Relaxed surfaces of Ag5InPb3Zn8As12O48 (C2)

Miller indices refer to the conventional cell with roughly a = 12.3 Å, b = 13.1 Å, c = 13.5 Å, beta = 114.0°. A slab's termination, or an adsorbate's site, needn't be the most stable one. Unless it was free, the lattice is the bulk crystal's, which may come from another functional.

A (11-1) slab (10 Ag, 24 As, 2 In, 96 O, 6 Pb and 16 Zn atoms), relaxed in r2SCAN with the first 76 atoms held:
154
Lattice="8.9888 0 0 -4.3848 13.3328 0 0 0 30.9866" pbc="T T F"
Zn 0.994 7.882 11.442
O 4.336 10.319 11.552
Zn -2.811 11.363 11.84
O 4.052 2.769 11.887
O 2.636 12.898 12.218
O -0.059 1.575 12.269
In 1.935 2.436 12.256
O -0.744 8.322 12.267
O 1.87 6.287 12.379
O 6.742 3.353 12.508
O 1.997 9.271 12.495
O -1.379 12.54 12.561
O 4.446 7.779 12.693
As 3.656 9.303 12.759
As 5.145 3.502 12.966
O 4.685 5.174 12.999
As 8.232 0.319 13.192
O -2.644 10.021 13.392
Ag 1.167 11.231 13.41
O -3.994 12.473 13.523
As -1.436 8.882 13.65
O 2.099 3.928 13.825
As 1.658 5.577 13.885
O 2.356 1.363 14.113
As -1.272 13.176 14.113
O 3.793 9.86 14.337
O 0.394 13.191 14.383
O 7.537 1.036 14.536
O 4.895 2.858 14.502
O 0.098 5.639 14.491
Ag -0.733 3.357 14.563
Pb 4.903 6.676 14.559
O -2.08 7.577 14.587
O -0.248 9.613 14.67
O 2.753 6.371 14.961
Zn 5.211 11.106 15.032
O -1.946 12.173 15.343
Zn 5.738 1.23 15.451
Zn 2.869 2.87 15.536
Ag 2.16 8.75 15.55
O 6.223 5.281 15.684
Zn -0.949 6.428 16.037
O 1.491 11.088 16.092
O 1.063 3.263 16.372
O 4.512 7.84 16.374
O -2.63 9.862 16.435
O 3.795 1.297 16.505
Pb -0.649 10.789 16.48
O 3.875 4.238 16.649
O 4.159 11.629 16.618
O 0.479 7.638 16.7
O 6.359 2.789 16.837
As 5.531 4.298 16.917
O 6.575 0.182 17.155
As 2.622 11.839 17.163
As 5.705 8.582 17.391
O -0.733 5.016 17.528
Ag 3.072 6.238 17.634
O -2.09 7.426 17.648
As 0.469 3.871 17.808
As 3.52 0.648 18.033
O -0.406 12.317 18.026
As 0.615 8.181 18.292
O -0.201 9.699 18.35
O 5.683 4.877 18.486
O 2.281 8.279 18.497
O 1.979 0.857 18.566
Pb 6.791 1.701 18.73
O 2.352 11.21 18.697
O -0.212 2.593 18.762
O 1.661 4.569 18.801
O 5.024 9.141 18.779
O 4.651 1.412 19.102
Zn -1.84 6.086 19.202
O -0.001 7.136 19.479
Zn 3.282 9.606 19.591
O 7.098 2.028 7.333
Ag 3.75 6.021 7.721
O 2.315 7.623 7.758
O 4.696 0.992 7.998
O -1.956 6.183 7.96
Pb -0.086 7.51 7.989
Zn -0.828 12.814 7.997
O 1.771 0.077 8.079
Zn -0.513 3.121 8.056
O -0.138 11.085 8.135
O 5.026 4.438 8.198
O 1.015 4.238 8.269
O 4.811 7.938 8.31
As 6.343 1.055 8.473
O 2.636 12.823 8.514
O 3.094 10.151 8.793
As 3.332 8.482 8.887
As 6.291 5.226 9.112
Ag 3.903 2.865 9.301
O -0.109 1.652 9.38
As 1.135 0.557 9.547
O 7.426 4.033 9.513
As -0.203 10.553 9.739
O 0.315 8.95 9.761
As 1.229 4.839 9.855
O 0.481 6.353 9.938
O 2.922 4.924 10.005
O 6.212 1.595 10.089
O -1.727 10.821 10.313
Pb 3.066 11.7 10.294
O 2.99 7.88 10.429
O -3.889 12.573 10.448
O 2.39 1.277 10.463
O 5.684 5.906 10.498
O 0.928 11.464 10.699
Zn 7.754 2.695 10.948
O 0.706 3.789 11.096
Zn 3.898 6.248 11.227
Ag 4.684 0.393 11.353
Ag 3.933 3.724 19.74
Zn 0.376 11.24 19.807
O 8.024 0.301 19.866
Zn 0.982 1.382 20.12
O 3.454 6.05 20.276
O 6.315 2.831 20.554
O -0.81 4.923 20.606
O 6.053 7.087 20.551
Ag -2.246 9.154 20.601
O 1.213 9.615 20.564
O -1.549 11.182 20.563
In 1.264 5.718 20.711
O 1.296 12.706 20.831
O 2.552 2.34 20.988
O 3.622 11.106 21.113
As 2.969 12.657 21.13
As 4.49 6.97 21.258
O 4.001 8.588 21.348
As 7.598 3.571 21.455
O -3.223 13.218 21.481
O -0.154 2.456 21.582
Ag 4.708 1.055 21.912
As 0.784 8.855 22.03
As -2.108 12.025 21.994
O 1.363 7.275 22.054
O -0.913 8.893 22.195
O 1.806 4.565 22.41
As 2.36 2.993 22.562
O 3.175 13.316 22.677
O 4.647 6.315 22.795
O -0.826 12.765 22.776
Zn 0.192 0.964 22.918
O 6.915 3.971 22.922
Zn 5.092 4.513 22.984
O -2.938 10.955 22.962
O 4.011 2.982 23.082
Pb 3.83 10.031 23.197
O 1.526 9.691 23.278
O 1.56 2.022 23.677

A (100) slab (10 Ag, 24 As, 2 In, 96 O, 6 Pb and 16 Zn atoms), relaxed in r2SCAN with the first 64 atoms held:
154
Lattice="13.1589 0 0 0 13.5448 0 0 0 27.6684" pbc="T T F"
O 10.352 1.293 11.5
O 2.847 4.693 11.513
O 10.312 8.076 11.526
O 2.926 11.494 11.501
O 4.929 2.868 12.242
O 8.268 6.176 12.212
O 4.909 9.547 12.197
O 8.286 12.967 12.23
O 8.016 3.232 12.357
O 5.162 6.64 12.372
O 7.994 10.042 12.392
O 5.22 13.433 12.388
O 2.272 0.092 12.808
O 10.968 3.475 12.844
O 13.113 1.5 12.945
O 2.239 6.883 12.869
O 10.953 10.255 12.86
O 0.07 11.867 12.947
O 0.067 5.082 13.049
O 13.12 8.488 13.048
Zn 2.02 11.592 13.433
Zn 11.169 1.422 13.514
O 2.423 2.787 13.459
Zn 1.972 4.784 13.468
O 10.693 6.17 13.457
Zn 11.213 8.162 13.46
O 2.483 9.577 13.483
O 10.74 12.948 13.468
As 1.494 1.396 13.593
As 11.702 4.837 13.619
As 1.479 8.235 13.626
As 11.732 11.597 13.633
As 8.058 2.826 14.042
As 5.123 6.225 14.05
As 5.153 13.009 14.035
As 8.074 9.666 14.076
O 9.062 1.484 14.185
Zn 4.634 2.9 14.209
O 4.114 4.891 14.212
Zn 8.551 6.277 14.201
O 9.003 8.274 14.21
Zn 4.589 9.639 14.155
O 4.161 11.659 14.2
Zn 8.6 13.015 14.236
O 6.54 2.574 14.621
O 6.646 5.979 14.62
O 6.533 9.561 14.724
O 6.649 12.74 14.721
O 4.373 0.807 14.808
O 8.819 4.178 14.799
O 4.388 7.587 14.824
O 8.851 10.969 14.86
O 1.414 1.019 15.277
O 11.742 4.422 15.296
O 1.437 7.829 15.311
O 11.8 11.173 15.28
O 11.508 8.193 15.427
O 1.707 11.64 15.439
O 11.489 1.514 15.471
O 1.689 4.886 15.456
O 3.732 2.985 16.143
O 9.426 6.368 16.155
O 3.772 9.768 16.169
O 9.506 13.112 16.167
O 6.479 10.783 7.209
O 6.333 0.564 7.374
O 6.469 3.986 7.425
O 6.13 7.021 7.533
O 3.958 12.437 7.454
O 8.829 2.462 7.559
O 8.779 5.398 7.607
O 8.839 12.145 7.633
O 3.884 1.644 7.676
O 4.036 8.889 7.69
O 8.711 9.232 7.722
Zn 4.682 10.692 7.814
As 4.798 0.245 7.949
Zn 8.189 0.486 7.861
As 8.067 3.913 7.937
Zn 8.04 7.27 7.941
Zn 5.005 3.077 8.042
As 7.957 10.738 7.958
As 4.817 7.59 8.372
O 3.587 6.445 8.877
O 5 0.143 9.691
O 7.96 3.824 9.739
O 7.797 10.744 9.729
O 4.786 3.88 9.819
O 4.84 10.735 9.833
O 8.278 0.668 9.869
O 8.301 7.44 9.911
O 5.334 7.784 10.038
O 10.343 5.478 10.511
O 10.51 12.497 10.456
O 2.824 2.002 10.637
O 2.738 8.87 10.626
Pb 9.99 10.181 10.641
Ag 6.496 5.158 10.944
Ag 6.512 12.035 10.937
Ag 6.544 1.765 10.969
Pb 9.69 3.455 11.034
Pb 3.463 6.832 11.017
As 3.816 10.124 11.02
As 9.322 13.54 11.017
In 3.522 0.047 11.132
As 3.782 3.314 11.073
As 9.359 6.764 11.068
Ag 6.776 8.807 11.135
Ag 12.546 13.448 11.264
Ag 5.967 11.159 16.404
Ag 0.196 2.255 16.533
In 10.101 11.015 16.537
As 10.396 0.937 16.648
As 2.779 4.298 16.601
Pb 3.11 7.607 16.634
As 10.361 7.748 16.595
Pb 10.042 4.229 16.652
Ag 13.075 5.904 16.724
Ag 13.123 9.297 16.699
As 2.743 11.066 16.652
Ag 13.092 12.571 16.732
Pb 3.411 0.881 17.028
O 9.318 2.191 17.042
O 9.403 9.06 17.032
O 3.764 5.584 17.158
O 3.931 12.11 17.213
O 11.913 3.278 17.63
O 11.42 0.326 17.835
O 1.722 3.622 17.758
O 11.366 7.181 17.849
O 1.698 10.394 17.799
O 1.218 0.318 17.94
O 1.381 7.238 17.929
O 11.58 10.919 17.977
O 10.166 4.616 18.791
As 11.396 3.472 19.297
Zn 11.584 7.985 19.627
As 1.378 0.323 19.71
Zn 1.461 3.791 19.728
As 1.488 7.149 19.732
As 11.377 10.816 19.72
Zn 1.61 10.576 19.808
Zn 11.262 0.369 19.855
O 2.131 1.83 19.947
O 10.615 2.173 19.979
O 10.463 9.418 19.992
O 2.259 12.461 20.036
O 12.709 4.041 20.135
O 2.199 5.664 20.062
O 2.25 8.6 20.109
O 13.049 7.075 20.243
O 10.537 12.169 20.215
O 12.913 10.498 20.295
O 13.058 0.278 20.46

A (11-1) slab (10 Ag, 24 As, 2 In, 96 O, 6 Pb and 16 Zn atoms), relaxed in r2SCAN with the first 75 atoms held:
154
Lattice="8.9888 0 0 -4.3848 13.3328 0 0 0 30.9774" pbc="T T F"
O 6.866 1.955 11.453
Zn -0.306 3.102 11.805
O 2.134 7.762 11.861
O 5.155 4.514 12.142
O -2.679 13.27 12.141
O -1.987 6.536 12.203
Pb -0.006 7.463 12.248
O 0.053 11.304 12.274
O 4.518 0.912 12.418
O 4.802 8.303 12.386
O 1.122 4.312 12.468
O 2.617 12.796 12.605
As 6.174 0.972 12.686
As 3.265 8.513 12.931
O 2.833 10.189 12.923
As 6.348 5.256 13.159
O -0.09 1.69 13.296
Ag 3.715 2.912 13.403
O 7.542 4.1 13.416
As 1.112 0.545 13.576
O 0.237 8.991 13.795
As -0.222 10.655 13.801
As 1.258 4.855 14.06
O 0.442 6.373 14.118
O 6.326 1.551 14.254
O 2.924 4.953 14.266
O -1.763 10.864 14.334
O 5.667 5.815 14.547
O 2.995 7.884 14.465
Pb 3.049 11.708 14.498
O -3.954 12.6 14.531
O 2.304 1.244 14.57
O 0.909 11.418 14.871
Zn 7.792 2.76 14.971
O 0.642 3.81 15.247
Ag 4.616 0.419 15.441
Zn 3.925 6.28 15.359
Zn 0.994 7.882 15.536
O 4.336 10.319 15.647
Zn -2.811 11.363 15.934
O 4.052 2.769 15.982
O 2.636 12.898 16.313
O -0.059 1.575 16.363
In 1.935 2.436 16.351
O -0.744 8.322 16.361
O 1.87 6.287 16.474
O 6.742 3.353 16.602
O 1.997 9.271 16.589
O -1.379 12.54 16.655
O 4.446 7.779 16.788
As 3.656 9.303 16.853
As 5.145 3.502 17.061
O 4.685 5.174 17.093
As 8.232 0.319 17.287
O -2.644 10.021 17.487
Ag 1.167 11.231 17.505
O -3.994 12.473 17.617
As -1.436 8.882 17.744
O 2.099 3.928 17.92
As 1.658 5.577 17.98
O 2.356 1.363 18.207
As -1.272 13.176 18.208
O 3.793 9.86 18.431
O 0.394 13.191 18.477
O 7.537 1.036 18.631
O 4.895 2.858 18.596
O 0.098 5.639 18.585
Ag -0.733 3.357 18.657
Pb 4.903 6.676 18.653
O -2.08 7.577 18.681
O -0.248 9.613 18.764
O 2.753 6.371 19.055
Zn 5.211 11.106 19.126
O -1.946 12.173 19.437
Zn 5.738 1.23 19.545
O 5.267 7.088 7.245
O 0.291 12.815 7.617
O 2.83 6.093 7.798
Zn 1.663 4.634 7.927
O 3.34 9.918 7.911
O -3.489 11.662 7.95
O -0.139 5.205 8.029
Zn -2.393 8.197 8.016
O 2.177 2.842 8.1
In -1.597 12.335 8.223
O -0.804 9.248 8.27
O 7.365 0.074 8.392
As 4.448 6.136 8.36
O 5.073 4.557 8.489
As 5.76 0.184 8.772
O 5.239 1.826 8.827
Ag 2.225 8.204 8.853
As 4.534 10.545 8.863
O -2.047 6.722 9.367
O 5.593 9.301 9.383
As -0.808 5.61 9.503
O 2.69 0.582 9.618
As 2.236 2.215 9.654
O 4.262 6.767 9.935
As -0.544 9.788 9.854
O -1.311 11.291 10
O 1.116 9.793 10.112
Ag 8.823 0.129 10.207
Pb 5.519 3.365 10.236
O 0.686 2.214 10.324
O 7.591 4.228 10.327
O 3.929 11.317 10.275
O 1.052 12.795 10.277
O 0.453 6.297 10.438
O 3.309 3.105 10.65
Zn 5.78 7.811 10.815
O -1.25 8.808 11.082
Zn 2.058 11.259 11.137
Ag 2.832 5.47 11.244
Zn -0.862 12.851 11.373
Ag 2.077 8.775 19.61
Zn 2.852 2.862 19.658
O 6.119 5.293 19.825
Zn -0.874 6.545 20.04
O 1.471 11.017 20.303
O 0.992 3.213 20.409
O 3.783 1.276 20.54
O 4.413 7.854 20.471
O -2.702 9.912 20.529
O 4.128 11.65 20.647
Pb -0.669 10.82 20.684
O 3.832 4.209 20.881
O 0.624 7.563 20.946
O 6.317 2.791 21.012
As 5.506 4.271 21.094
O 6.504 0.204 21.184
As 2.613 11.926 21.236
O -0.684 5.101 21.418
As 5.662 8.591 21.409
O -2.096 7.478 21.547
Ag 2.824 6.301 21.637
As 0.443 3.902 21.847
As 3.423 0.685 22.084
O -0.68 12.35 22.187
O -0.302 9.659 22.463
O 1.927 1.201 22.621
As 0.424 8.119 22.558
O 1.704 4.692 22.721
O 5.711 4.93 22.652
Zn -1.719 6.01 22.882
O 4.979 9.017 22.868
O 2.569 11.428 22.852
Pb 6.842 1.578 23.015
O -0.317 2.945 22.977
Zn 3.21 9.679 22.999
O 2.038 8.21 23.101
O 4.45 1.526 23.209
Ag 3.008 3.144 23.265
O -0.369 7.114 23.643

A (110) slab (10 Ag, 24 As, 2 In, 96 O, 6 Pb and 16 Zn atoms), relaxed in r2SCAN with the first 83 atoms held:
154
Lattice="8.9888 0 0 -3.7419 13.0177 0 0 0 31.6389" pbc="T T F"
O 2.947 0.963 11.445
O 1.038 7.483 11.495
Ag 4.358 2.993 11.616
Ag 3.446 6.257 11.62
Ag 2.453 9.532 11.562
Ag 1.517 12.79 11.588
O 5.798 5.03 11.671
O -0.094 11.082 11.746
O 3.922 11.576 11.712
O 1.765 4.667 11.793
O -0.804 3.897 12.386
O -2.708 10.415 12.443
Zn 8.435 1.873 12.724
Zn 6.497 8.399 12.729
As 6.99 4.95 12.928
As 5.133 11.533 12.943
O 0.584 0.072 13.036
O -1.344 6.545 13.011
As 0.013 10.578 13.346
As 1.901 4.066 13.364
O 4.695 1.233 13.507
O 2.777 7.707 13.532
In 2.577 0.741 13.577
O 1.285 2.503 13.607
O 3.567 4.009 13.584
Pb 0.637 7.23 13.639
O 1.68 10.417 13.563
O -0.66 9.02 13.65
O 5.445 7.787 14.282
O -0.743 11.746 14.318
O 7.385 1.285 14.357
O 6.31 4.492 14.352
O 1.085 5.195 14.379
O 4.438 11.224 14.435
As 5.788 1.106 14.805
As 3.908 7.6 14.835
Zn 4.568 4.33 15.273
Zn 2.64 10.788 15.261
O 3.638 6.135 15.613
O 1.796 12.647 15.573
O 2.742 0.884 15.738
O 0.88 7.415 15.805
O 5.328 2.371 15.899
O 3.476 8.893 15.901
Ag 5.156 12.992 15.939
O 2.513 3.622 16.135
O 0.696 10.165 16.115
Zn 1.637 5.448 16.434
Zn -0.23 11.995 16.376
As 2.301 2.114 16.839
As 0.421 8.69 16.874
O 0.741 1.774 17.343
O 5.089 4.569 17.33
O -0.101 5.259 17.35
O 3.26 11.101 17.324
O -2.036 11.762 17.27
O -1.12 8.51 17.417
O 6.866 0.736 18.032
Pb 5.546 2.528 18.059
O 2.64 5.842 18.132
O 4.979 7.251 18.078
Pb 3.692 9.054 18.084
O 0.776 12.334 18.107
O 3.396 2.036 18.173
O 1.552 8.592 18.185
As 4.299 5.698 18.355
As 2.432 12.209 18.351
O 7.552 3.202 18.657
O 5.678 9.718 18.679
As -0.793 4.805 18.771
As -2.63 11.311 18.763
Zn -0.306 1.392 19.036
Zn -2.169 7.869 18.967
O 6.988 5.845 19.302
O 5.157 12.371 19.28
O 4.436 5.117 19.925
O 2.584 11.651 19.927
O 0.395 4.714 20.023
O -1.438 11.213 19.973
Ag 3.715 0.224 20.143
Ag 2.803 3.488 20.148
Ag 1.81 6.764 20.09
Ag 0.874 10.021 20.116
O 1.745 10.229 7.363
O 1.02 13.012 7.43
O 3.542 3.69 7.468
O 2.692 6.454 7.538
Ag 0.428 2.561 7.808
Zn 2.049 8.291 8.046
Zn 4.016 1.745 8.051
As 1.04 11.507 8.198
As 2.784 4.958 8.312
O 7.767 0.77 8.733
O 5.668 7.471 8.717
O 2.231 1.41 8.781
O 1.235 4.452 8.786
O 0.336 8.121 8.891
O -0.451 11.232 8.886
Pb 6.078 5.238 9.255
O 7.709 3.339 9.376
O 5.298 2.174 9.477
O 3.284 8.884 9.475
O 5.626 10.081 9.489
O 2.14 11.707 9.626
Pb 4.283 11.78 9.595
O 3.759 5.134 9.74
As 6.939 1.889 9.769
As 4.916 8.502 9.759
O -0.826 5.954 10.216
O -2.698 12.437 10.248
As 1.689 1 10.312
As -0.248 7.531 10.315
Zn -1.493 10.587 10.379
Zn 0.262 4.216 10.527
O 0.549 2.095 10.86
O -1.432 8.598 10.892
O 6.962 1.337 11.366
O 4.905 8.014 11.389
O 5.164 2.215 20.198
O 3.29 8.757 20.21
O 1.189 1.836 20.312
O -0.641 8.263 20.283
O 5.717 7.667 20.845
O 7.583 1.129 20.86
Zn 5.827 5.667 21.312
Zn 4.021 12.124 21.334
As 6.399 2.182 21.43
As 4.542 8.732 21.425
O 7.011 3.793 21.468
O 5.163 10.318 21.506
As 1.239 1.289 21.926
As -0.658 7.816 21.926
In -1.836 10.901 22.042
Pb 0.016 4.418 22.136
O 2.142 4.618 22.1
O 0.239 11.229 22.052
O 2.901 1.204 22.185
O -1.317 6.229 22.24
O 0.981 7.539 22.225
O -3.06 12.707 22.195
O 4.721 5.121 22.789
O -1.478 8.957 22.843
O 2.858 11.734 22.812
O 5.789 1.765 22.889
O 0.352 2.367 22.905
O 3.922 8.234 22.86
As 1.354 11.369 23.427
As 3.255 4.829 23.526
Zn 4.061 1.541 23.744
Zn 2.188 8.078 23.692
O 1.411 9.853 24.177
O 3.308 3.331 24.297
O 2.543 6.116 24.338
O 0.637 12.625 24.312

A (010) slab (10 Ag, 24 As, 2 In, 96 O, 6 Pb and 16 Zn atoms), relaxed in r2SCAN with the first 59 atoms held:
154
Lattice="12.249 0 0 -5.4919 12.3815 0 0 0 27.7724" pbc="T T F"
O 1.086 3.53 11.436
O 5.672 8.851 11.436
O 1.584 0.804 11.587
O 7.871 5.346 11.62
O -1.114 7.036 11.62
O 5.173 11.578 11.587
Zn 9.265 0.813 11.839
Zn -2.508 11.568 11.839
Zn 0.284 5.36 11.888
Zn 6.473 7.022 11.888
O 4.798 0.044 12.153
O 4.697 6.123 12.171
O 2.061 6.259 12.171
O 1.959 12.337 12.153
As 1.772 2.313 12.365
O 3.464 2.651 12.445
O 6.023 3.491 12.422
As 7.728 3.803 12.381
As -0.971 8.579 12.381
O 0.735 8.891 12.422
O 3.293 9.73 12.445
As 4.985 10.068 12.365
O 9.821 0.759 13.789
O -0.22 5.462 13.793
O 6.977 6.919 13.793
O -3.063 11.623 13.789
Ag 5.463 1.536 13.869
O 1.137 2.146 13.906
O 8.359 3.807 13.898
Ag 4.108 4.642 13.853
Ag 2.65 7.74 13.853
O -1.602 8.575 13.898
O 5.62 10.236 13.906
Ag 1.294 10.846 13.869
Ag 0 0 13.983
O 7.407 0.447 15.218
O -0.65 11.935 15.218
As 9.084 0.727 15.286
As 0.401 5.469 15.316
O 2.102 5.77 15.276
O 4.655 6.612 15.276
As 6.356 6.913 15.316
As -2.327 11.655 15.286
O 6.065 3.111 15.51
O 3.441 3.183 15.53
O 3.316 9.198 15.53
O 0.692 9.27 15.51
Zn 1.689 2.305 15.849
Zn 7.85 3.937 15.805
Zn -1.093 8.444 15.805
Zn 5.068 10.076 15.849
O 9.247 2.267 16.066
O 0.245 3.91 16.05
O 6.512 8.472 16.05
O -2.49 10.114 16.066
O 2.466 0.441 16.278
O 7.045 5.759 16.325
O -0.288 6.622 16.325
O 4.291 11.941 16.278
O 3.134 0.196 7.062
O 6.285 5.968 7.11
O 0.472 6.414 7.11
O 3.623 12.186 7.062
Ag -1.24 4.747 7.208
Ag 7.997 7.634 7.208
Ag 11.072 1.34 7.314
Ag -4.315 11.042 7.314
As 2.824 0.7 8.604
As 3.933 11.682 8.604
O 1.119 0.621 8.724
O 9.578 3.004 8.749
As 6.618 5.507 8.664
O 8.332 5.702 8.736
O -1.575 6.679 8.736
As 0.139 6.874 8.664
O -2.82 9.378 8.749
O 5.638 11.76 8.724
O -0.07 3.24 8.763
O 6.827 9.142 8.763
O 3.114 2.355 9.095
O 6.392 3.855 9.135
O 0.365 8.526 9.135
O 3.643 10.026 9.095
Zn 7.872 2.241 9.457
Zn 1.663 3.896 9.495
Zn 5.094 8.486 9.495
Zn -1.115 10.141 9.457
O 8.681 0.338 9.738
O -1.923 12.043 9.738
O 0.864 5.824 9.789
O 5.893 6.557 9.789
As 10.869 3.088 9.855
As -4.112 9.294 9.855
O 6.12 1.356 10.06
O 3.392 4.826 10.083
O 3.366 7.556 10.083
O 0.637 11.025 10.06
In 0 0 10.394
Pb -2.746 6.191 10.45
Pb 4.744 3.073 10.58
Pb 2.013 9.308 10.58
O 11.02 1.724 10.836
O -4.263 10.657 10.836
O -1.489 4.447 10.888
O 8.247 7.935 10.888
As 6.125 0 11.116
As 3.379 6.191 11.125
O 8.451 2.655 11.365
O -1.694 9.726 11.365
As 4.765 3.102 16.588
As 1.992 9.28 16.588
O -0.151 1.354 16.821
O 6.908 11.028 16.821
In 6.125 0 16.936
O 9.603 4.81 16.902
O -2.846 7.571 16.902
Pb 3.379 6.191 17.083
O 4.849 1.683 17.503
Pb 10.844 3.075 17.461
Pb -4.087 9.306 17.461
O 1.908 10.698 17.503
O 4.685 4.489 17.593
O 2.072 7.892 17.593
As 0 0 17.927
O 2.292 2.685 17.857
O 4.465 9.697 17.857
O 7.135 3.464 18.014
As -2.746 6.191 17.98
O -0.378 8.918 18.014
O 7.753 0.72 18.156
Zn 3.038 0.788 18.182
Zn 3.719 11.593 18.182
O -0.996 11.662 18.156
O 1.736 5.398 18.28
Zn 6.481 5.424 18.252
Zn 0.276 6.957 18.252
O 5.021 6.983 18.28
O 1.373 0.063 18.865
O 8.132 6.15 18.923
O -1.375 6.232 18.923
O 5.384 12.319 18.865
As 7.851 2.263 18.97
O -0.079 3.521 19.05
As 1.614 3.763 18.999
As 5.143 8.619 18.999
O 6.836 8.86 19.05
As -1.094 10.119 18.97
O 9.505 2.605 19.112
O -2.748 9.776 19.112
Ag 6.125 0 20.395
O 7.059 1.921 20.404
O 2.342 3.696 20.444
O 4.415 8.686 20.444
O -0.302 10.461 20.404
